Relaxed structures from a DFT study of interstitial Zn at the 90° Shockley partial in Si (Fd-3m)

They can include metastable forms and reference structures, such as a clean host or a free molecule. Learned potentials proposed many of the starting structures, and made any amorphous part.

The defect in the dipole's cell (Si576Zn, charge +1), relaxed in r2SCAN:
577
Lattice="18.8602 -18.9094 0.0129 21.0645 18.9094 -0.0214 0 0 15.3992" pbc="T T T"
Si 19.648 -16.153 0.024
Si 21.836 -15.348 0.023
Si 15.068 -13.002 0.012
Si 21.737 -12.991 0.014
Si 17.289 -12.208 0.015
Si 23.922 -12.162 0.013
Si 10.539 -9.851 0.022
Si 17.257 -9.841 0.012
Si 23.895 -9.819 0.008
Si 19.482 -9.057 0.011
Si 19.512 -6.694 0.012
Si 26.123 -6.698 0
Si 8.26 -5.882 0.011
Si 15.066 -5.901 0.005
Si 21.739 -5.905 0.008
Si 28.336 -5.93 0.021
Si 28.379 -3.585 0.028
Si 8.188 -3.51 0.001
Si 15.165 -3.533 0.004
Si 21.843 -3.544 0.01
Si 3.697 -2.763 0.029
Si 17.436 -2.759 0.004
Si 24.076 -2.756 0.002
Si 17.733 -0.407 0.013
Si 19.969 0.398 -0.006
Si 20.254 2.749 0.006
Si 34.01 2.724 0
Si 7.342 2.79 0.003
Si 13.743 2.896 0.017
Si 29.313 3.431 0.047
Si 22.504 3.54 0.004
Si 36.231 3.542 0.001
Si 15.951 3.608 0.006
Si 29.35 5.83 0.022
Si 16.013 5.944 0.009
Si 22.615 5.9 0.005
Si 18.222 6.715 0.003
Si 24.859 6.674 0.006
Si 31.59 6.665 0.01
Si 24.892 9.041 0.004
Si 11.641 9.066 -0.01
Si 18.245 9.064 0.006
Si 13.847 9.832 0.023
Si 20.46 9.835 0.006
Si 27.127 9.826 0.014
Si 20.434 12.187 0.012
Si 27.105 12.202 0.003
Si 16.015 12.956 -0.015
Si 22.641 12.984 0.002
Si 22.554 15.343 0.005
Si 18.108 16.127 -0.013
Si 3.395 -0.4 0.105
Si 1.152 0.401 0.073
Si 7.636 0.427 0.074
Si 13.822 12.167 0.055
Si 30.593 -2.847 0.156
Si 13.349 0.613 0.263
Si 31.109 -0.606 0.701
Si 11.137 0.617 1.257
Si 33.34 -0.586 1.638
Si 11.721 -3.427 1.806
Si 10.579 2.868 1.761
Si 16.321 -16.151 1.943
Si 18.525 -15.351 1.945
Si 18.419 -12.992 1.939
Si 25.024 -12.959 1.924
Si 13.892 -12.26 1.936
Si 20.627 -12.202 1.937
Si 13.889 -9.867 1.928
Si 20.592 -9.844 1.933
Si 27.185 -9.818 1.907
Si 16.128 -9.067 1.938
Si 29.404 -9.092 1.926
Si 9.424 -9.032 1.946
Si 22.801 -9.045 1.934
Si 29.398 -6.772 1.932
Si 16.162 -6.69 1.941
Si 22.828 -6.693 1.932
Si 9.434 -6.632 1.932
Si 18.407 -5.911 1.937
Si 25.043 -5.911 1.925
Si 11.687 -5.827 1.869
Si 25.132 -3.559 1.927
Si 18.511 -3.545 1.941
Si 33.743 -2.877 1.927
Si 20.759 -2.754 1.93
Si 14.056 -2.703 1.908
Si 21.035 -0.4 1.914
Si 27.593 -0.43 1.882
Si 23.304 0.387 1.864
Si 37.703 0.396 1.914
Si 23.612 2.737 1.919
Si 4.082 2.759 1.938
Si 16.963 2.757 1.937
Si 32.724 3.386 1.924
Si 19.187 3.549 1.933
Si 25.903 3.488 1.916
Si 6.233 3.608 1.908
Si 12.712 3.731 1.922
Si 32.713 5.804 1.916
Si 19.292 5.907 1.931
Si 25.982 5.865 1.921
Si 12.733 6.039 1.931
Si 14.948 6.743 1.934
Si 21.519 6.691 1.93
Si 8.342 6.769 1.863
Si 21.557 9.05 1.933
Si 28.264 9.03 1.937
Si 14.951 9.072 1.945
Si 23.781 9.84 1.928
Si 17.149 9.857 1.929
Si 17.111 12.204 1.927
Si 23.761 12.205 1.93
Si 19.31 12.987 1.925
Si 25.984 13.003 1.93
Si 19.21 15.339 1.918
Si 21.401 16.138 1.918
Si 21.084 18.498 1.926
Si 31.592 -6.004 2.02
Si 4.843 -3.54 1.956
Si 27.349 -2.787 1.955
Si 7.065 -2.706 1.96
Si 14.528 -0.374 2.009
Si 4.508 0.415 2.02
Si 16.743 0.401 1.96
Si 30.371 2.645 2.028
Si 28.242 6.631 1.959
Si 31.571 -3.679 2.087
Si 6.813 -0.339 2.116
Si 29.781 0.343 2.341
Si 11.239 -0.343 3.462
Si 34.255 0.344 3.672
Si 9.473 3.685 3.698
Si 26.086 -9.071 3.839
Si 12.773 -9.035 3.846
Si 26.087 -6.743 3.85
Si 12.79 -6.635 3.824
Si 24.065 -2.762 3.846
Si 10.664 -2.65 3.754
Si 24.282 -0.406 3.824
Si 36.568 -0.414 3.795
Si 26.499 0.367 3.776
Si 33.981 2.709 3.822
Si 13.685 2.784 3.828
Si 22.514 3.535 3.843
Si 36.208 3.53 3.836
Si 22.625 5.898 3.848
Si 9.45 6.01 3.766
Si 31.601 6.638 3.849
Si 24.87 6.679 3.843
Si 24.91 9.055 3.846
Si 27.151 12.249 3.848
Si 22.622 12.982 3.849
Si 22.519 15.34 3.845
Si 18.107 16.147 3.843
Si 19.646 -16.151 3.87
Si 21.835 -15.347 3.871
Si 15.06 -13.013 3.858
Si 21.731 -12.995 3.863
Si 17.284 -12.217 3.861
Si 23.924 -12.197 3.858
Si 10.543 -9.867 3.86
Si 17.258 -9.851 3.859
Si 23.886 -9.852 3.856
Si 19.482 -9.064 3.858
Si 19.515 -6.702 3.857
Si 28.303 -6.04 3.853
Si 15.05 -5.873 3.864
Si 21.738 -5.907 3.855
Si 8.323 -5.8 3.864
Si 28.322 -3.733 3.862
Si 21.84 -3.551 3.851
Si 34.808 -3.594 3.884
Si 15.124 -3.495 3.87
Si 8.317 -3.388 3.855
Si 3.659 -2.77 3.867
Si 17.414 -2.745 3.866
Si 3.336 -0.409 3.872
Si 17.715 -0.394 3.922
Si 1.097 0.397 3.852
Si 13.433 0.425 3.901
Si 19.983 0.396 3.871
Si 20.264 2.749 3.854
Si 26.976 2.696 3.875
Si 7.301 2.892 3.859
Si 15.899 3.557 3.857
Si 29.349 5.825 3.912
Si 15.99 5.911 3.86
Si 18.203 6.696 3.854
Si 11.642 6.776 3.852
Si 11.636 9.095 3.859
Si 18.231 9.051 3.854
Si 13.855 9.82 3.877
Si 20.444 9.837 3.854
Si 27.148 9.857 3.854
Si 13.838 12.143 3.909
Si 20.411 12.196 3.852
Si 16.014 12.97 3.864
Si 30.456 -2.866 4.021
Si 29.313 3.428 3.974
Si 7.726 0.606 4.124
Si 29.881 -0.619 4.526
Si 9.922 0.61 5.127
Si 27.674 -0.619 5.526
Si 10.452 2.855 5.63
Si 11.712 -3.437 5.74
Si 33.405 -0.409 5.718
Si 37.686 0.389 5.729
Si 8.356 6.749 5.715
Si 16.298 -16.159 5.788
Si 18.509 -15.363 5.793
Si 18.408 -13.002 5.79
Si 25.021 -12.945 5.797
Si 13.936 -12.21 5.783
Si 20.618 -12.213 5.789
Si 20.581 -9.855 5.786
Si 13.911 -9.834 5.77
Si 27.191 -9.828 5.76
Si 16.146 -9.052 5.782
Si 22.789 -9.064 5.78
Si 29.398 -9.064 5.794
Si 9.422 -9.037 5.782
Si 16.176 -6.684 5.778
Si 22.809 -6.716 5.781
Si 29.393 -6.742 5.801
Si 9.432 -6.641 5.782
Si 31.599 -5.998 5.841
Si 18.419 -5.909 5.781
Si 25.019 -5.948 5.775
Si 11.681 -5.835 5.763
Si 4.827 -3.555 5.778
Si 25.076 -3.612 5.776
Si 18.525 -3.549 5.779
Si 27.284 -2.903 5.765
Si 20.773 -2.754 5.778
Si 33.695 -2.773 5.79
Si 7.036 -2.71 5.769
Si 14.016 -2.697 5.819
Si 21.051 -0.402 5.789
Si 4.341 0.408 5.811
Si 16.583 0.407 5.846
Si 23.286 0.4 5.769
Si 23.59 2.75 5.778
Si 4.082 2.771 5.783
Si 16.95 2.751 5.785
Si 19.183 3.54 5.776
Si 25.861 3.525 5.775
Si 32.847 3.518 5.775
Si 6.239 3.629 5.801
Si 12.662 3.589 5.756
Si 12.703 5.934 5.764
Si 19.291 5.902 5.777
Si 25.966 5.891 5.777
Si 32.775 5.89 5.769
Si 14.915 6.702 5.786
Si 21.521 6.682 5.771
Si 28.22 6.665 5.806
Si 14.934 9.043 5.802
Si 21.556 9.042 5.771
Si 28.255 9.05 5.785
Si 17.138 9.834 5.782
Si 23.781 9.828 5.771
Si 17.11 12.181 5.783
Si 23.756 12.194 5.767
Si 19.305 12.989 5.776
Si 25.977 12.989 5.769
Si 19.211 15.348 5.774
Si 21.405 16.143 5.773
Si 21.102 18.506 5.754
Si 31.572 -3.676 5.891
Si 6.544 -0.375 5.875
Si 14.263 -0.335 5.948
Si 30.62 2.69 5.882
Si 31.206 0.382 6.145
Si 9.821 -0.373 7.31
Si 26.748 0.33 7.532
Si 10.412 -2.682 7.596
Si 24.432 -0.411 7.636
Si 34.49 0.405 7.628
Si 9.467 3.677 7.588
Si 9.441 6 7.643
Si 19.643 -16.154 7.719
Si 21.832 -15.351 7.721
Si 15.07 -12.998 7.716
Si 21.734 -12.993 7.715
Si 17.291 -12.206 7.718
Si 23.92 -12.165 7.713
Si 10.538 -9.846 7.706
Si 17.257 -9.84 7.713
Si 23.892 -9.823 7.709
Si 12.781 -9.057 7.698
Si 19.482 -9.056 7.711
Si 26.099 -9.044 7.686
Si 12.813 -6.671 7.676
Si 19.513 -6.694 7.711
Si 26.115 -6.706 7.7
Si 8.26 -5.882 7.708
Si 15.067 -5.9 7.706
Si 21.739 -5.905 7.707
Si 28.327 -5.944 7.721
Si 28.36 -3.605 7.726
Si 34.784 -3.59 7.71
Si 8.188 -3.51 7.698
Si 15.165 -3.533 7.705
Si 21.843 -3.544 7.708
Si 3.695 -2.762 7.716
Si 17.436 -2.758 7.705
Si 24.075 -2.756 7.699
Si 17.732 -0.407 7.713
Si 36.707 -0.413 7.694
Si 1.138 0.399 7.705
Si 19.968 0.397 7.694
Si 20.254 2.749 7.705
Si 27.007 2.69 7.66
Si 34.012 2.738 7.703
Si 7.343 2.79 7.701
Si 13.744 2.896 7.718
Si 29.311 3.433 7.739
Si 22.503 3.54 7.704
Si 36.233 3.546 7.707
Si 15.952 3.608 7.708
Si 29.35 5.831 7.716
Si 16.013 5.944 7.71
Si 22.615 5.9 7.703
Si 11.646 6.744 7.684
Si 18.223 6.715 7.703
Si 24.858 6.674 7.705
Si 31.588 6.672 7.677
Si 24.892 9.042 7.702
Si 11.641 9.067 7.692
Si 18.245 9.064 7.705
Si 13.846 9.835 7.727
Si 20.46 9.838 7.694
Si 27.127 9.826 7.713
Si 20.432 12.19 7.688
Si 27.105 12.202 7.701
Si 16.008 12.974 7.703
Si 22.64 12.986 7.693
Si 22.552 15.345 7.688
Si 18.101 16.133 7.702
Si 30.569 -2.876 7.845
Si 3.387 -0.4 7.768
Si 7.637 0.427 7.769
Si 13.82 12.171 7.761
Si 13.348 0.614 7.963
Si 31.051 -0.625 8.296
Si 11.136 0.617 8.958
Si 33.217 -0.534 9.351
Si 11.72 -3.427 9.506
Si 10.578 2.868 9.461
Si 16.326 -16.177 9.644
Si 18.523 -15.356 9.649
Si 18.416 -12.999 9.64
Si 25.024 -12.959 9.623
Si 13.893 -12.261 9.638
Si 20.624 -12.205 9.639
Si 13.892 -9.867 9.632
Si 20.589 -9.848 9.634
Si 27.185 -9.817 9.608
Si 16.128 -9.067 9.64
Si 29.404 -9.09 9.627
Si 9.424 -9.035 9.639
Si 22.797 -9.048 9.635
Si 29.397 -6.769 9.635
Si 16.162 -6.69 9.642
Si 22.824 -6.697 9.632
Si 9.433 -6.634 9.629
Si 18.407 -5.911 9.637
Si 25.038 -5.916 9.625
Si 11.686 -5.826 9.569
Si 25.124 -3.565 9.626
Si 4.842 -3.538 9.649
Si 18.512 -3.546 9.641
Si 20.76 -2.754 9.63
Si 14.055 -2.702 9.608
Si 21.035 -0.401 9.613
Si 27.578 -0.442 9.569
Si 23.304 0.387 9.562
Si 37.811 0.388 9.589
Si 23.613 2.737 9.617
Si 4.08 2.758 9.634
Si 16.964 2.757 9.637
Si 19.188 3.547 9.633
Si 25.906 3.486 9.612
Si 32.691 3.469 9.575
Si 6.232 3.607 9.605
Si 12.712 3.732 9.622
Si 19.294 5.905 9.629
Si 25.983 5.864 9.619
Si 32.7 5.859 9.593
Si 12.733 6.04 9.632
Si 14.948 6.744 9.635
Si 21.52 6.693 9.627
Si 8.343 6.769 9.563
Si 28.263 9.028 9.637
Si 14.951 9.073 9.646
Si 21.557 9.053 9.626
Si 23.782 9.841 9.625
Si 17.15 9.857 9.629
Si 17.117 12.203 9.628
Si 23.761 12.206 9.623
Si 19.325 12.963 9.612
Si 25.984 13.005 9.626
Si 19.244 15.305 9.596
Si 21.424 16.133 9.61
Si 21.159 18.497 9.591
Si 31.589 -5.992 9.723
Si 27.337 -2.795 9.651
Si 33.722 -2.819 9.658
Si 7.065 -2.707 9.656
Si 14.527 -0.374 9.71
Si 4.497 0.412 9.699
Si 16.743 0.401 9.661
Si 30.372 2.642 9.717
Si 28.244 6.628 9.657
Si 31.561 -3.664 9.794
Si 6.805 -0.34 9.806
Si 29.769 0.331 10.008
Si 11.235 -0.343 11.163
Si 32.552 0.732 11.333
Si 9.471 3.685 11.397
Si 26.086 -9.07 11.539
Si 12.771 -9.034 11.546
Si 26.085 -6.743 11.55
Si 12.789 -6.635 11.524
Si 24.062 -2.764 11.547
Si 10.661 -2.65 11.454
Si 36.947 -0.526 11.539
Si 24.278 -0.408 11.522
Zn 34.833 0.293 11.48
Si 1.127 0.397 11.55
Si 26.493 0.361 11.469
Si 13.684 2.783 11.528
Si 33.828 2.768 11.516
Si 36.17 3.433 11.538
Si 22.518 3.536 11.543
Si 22.626 5.901 11.547
Si 9.45 6.01 11.465
Si 31.594 6.649 11.549
Si 24.872 6.679 11.542
Si 24.91 9.056 11.545
Si 20.422 12.186 11.549
Si 27.149 12.25 11.547
Si 22.629 12.978 11.548
Si 22.533 15.335 11.544
Si 18.195 16.056 11.55
Si 19.653 -16.154 11.571
Si 21.838 -15.347 11.571
Si 15.033 -13.074 11.559
Si 21.733 -12.995 11.563
Si 17.262 -12.25 11.562
Si 23.925 -12.196 11.557
Si 10.538 -9.861 11.561
Si 17.245 -9.873 11.559
Si 23.886 -9.853 11.555
Si 19.472 -9.077 11.558
Si 19.509 -6.712 11.557
Si 28.3 -6.036 11.554
Si 15.05 -5.873 11.564
Si 21.733 -5.913 11.555
Si 8.322 -5.803 11.564
Si 28.312 -3.729 11.563
Si 21.837 -3.555 11.552
Si 34.843 -3.569 11.574
Si 15.124 -3.495 11.57
Si 8.314 -3.389 11.555
Si 3.669 -2.77 11.566
Si 17.415 -2.745 11.566
Si 3.356 -0.408 11.571
Si 17.717 -0.394 11.622
Si 13.43 0.425 11.602
Si 19.986 0.396 11.571
Si 20.267 2.749 11.554
Si 26.976 2.69 11.571
Si 7.298 2.893 11.558
Si 15.899 3.556 11.557
Si 29.349 5.816 11.61
Si 15.99 5.909 11.559
Si 18.205 6.692 11.552
Si 11.643 6.778 11.552
Si 18.235 9.045 11.551
Si 11.639 9.099 11.559
Si 13.857 9.829 11.577
Si 20.449 9.831 11.552
Si 27.148 9.857 11.554
Si 13.844 12.155 11.608
Si 16.022 12.986 11.558
Si 30.44 -2.853 11.726
Si 29.313 3.413 11.668
Si 7.712 0.603 11.823
Si 29.86 -0.603 12.234
Si 9.913 0.608 12.826
Si 27.655 -0.623 13.23
Si 10.448 2.853 13.329
Si 11.71 -3.437 13.439
Si 33.335 -0.426 13.397
Si 8.356 6.749 13.415
Si 16.31 -16.184 13.491
Si 18.513 -15.365 13.492
Si 18.409 -13.006 13.489
Si 25.022 -12.945 13.496
Si 13.932 -12.218 13.481
Si 20.618 -12.214 13.488
Si 20.58 -9.857 13.486
Si 13.911 -9.839 13.466
Si 27.192 -9.827 13.46
Si 16.144 -9.055 13.48
Si 22.788 -9.065 13.479
Si 29.398 -9.061 13.493
Si 9.423 -9.043 13.489
Si 16.175 -6.686 13.477
Si 22.807 -6.719 13.482
Si 29.392 -6.739 13.5
Si 9.431 -6.644 13.486
Si 31.597 -5.991 13.539
Si 18.418 -5.911 13.48
Si 25.016 -5.95 13.475
Si 11.679 -5.834 13.463
Si 4.827 -3.554 13.484
Si 25.071 -3.615 13.479
Si 18.525 -3.55 13.479
Si 27.277 -2.904 13.47
Si 20.773 -2.754 13.479
Si 33.697 -2.779 13.466
Si 7.035 -2.709 13.472
Si 14.015 -2.697 13.518
Si 21.054 -0.402 13.49
Si 4.331 0.406 13.528
Si 16.583 0.407 13.545
Si 23.29 0.4 13.471
Si 37.847 0.387 13.48
Si 23.593 2.75 13.478
Si 4.082 2.77 13.485
Si 16.951 2.75 13.484
Si 19.184 3.54 13.475
Si 25.867 3.522 13.476
Si 6.24 3.629 13.502
Si 12.659 3.587 13.454
Si 32.813 3.568 13.51
Si 12.702 5.932 13.462
Si 19.292 5.901 13.477
Si 25.968 5.889 13.477
Si 32.759 5.924 13.487
Si 14.914 6.701 13.484
Si 21.521 6.683 13.473
Si 28.223 6.661 13.506
Si 14.935 9.042 13.498
Si 21.557 9.044 13.475
Si 28.255 9.047 13.485
Si 17.142 9.827 13.475
Si 23.782 9.828 13.473
Si 17.121 12.173 13.47
Si 23.756 12.194 13.471
Si 19.325 12.956 13.488
Si 25.977 12.99 13.471
Si 19.254 15.301 13.496
Si 21.434 16.134 13.481
Si 21.21 18.505 13.498
Si 31.57 -3.667 13.588
Si 6.537 -0.375 13.584
Si 14.263 -0.335 13.647
Si 30.612 2.682 13.587
Si 31.162 0.367 13.925
Si 9.819 -0.374 15.01
Si 26.752 0.331 15.24
Si 34.51 0.394 15.248
Si 10.411 -2.682 15.297
Si 24.436 -0.412 15.341
Si 9.467 3.677 15.288
Si 9.441 5.999 15.342
Si 12.781 -9.059 15.395
Si 26.103 -9.038 15.385
Si 12.812 -6.672 15.373
Si 34.799 -3.614 15.38
Si 36.725 -0.417 15.353
Si 27.009 2.691 15.367
Si 11.645 6.743 15.382
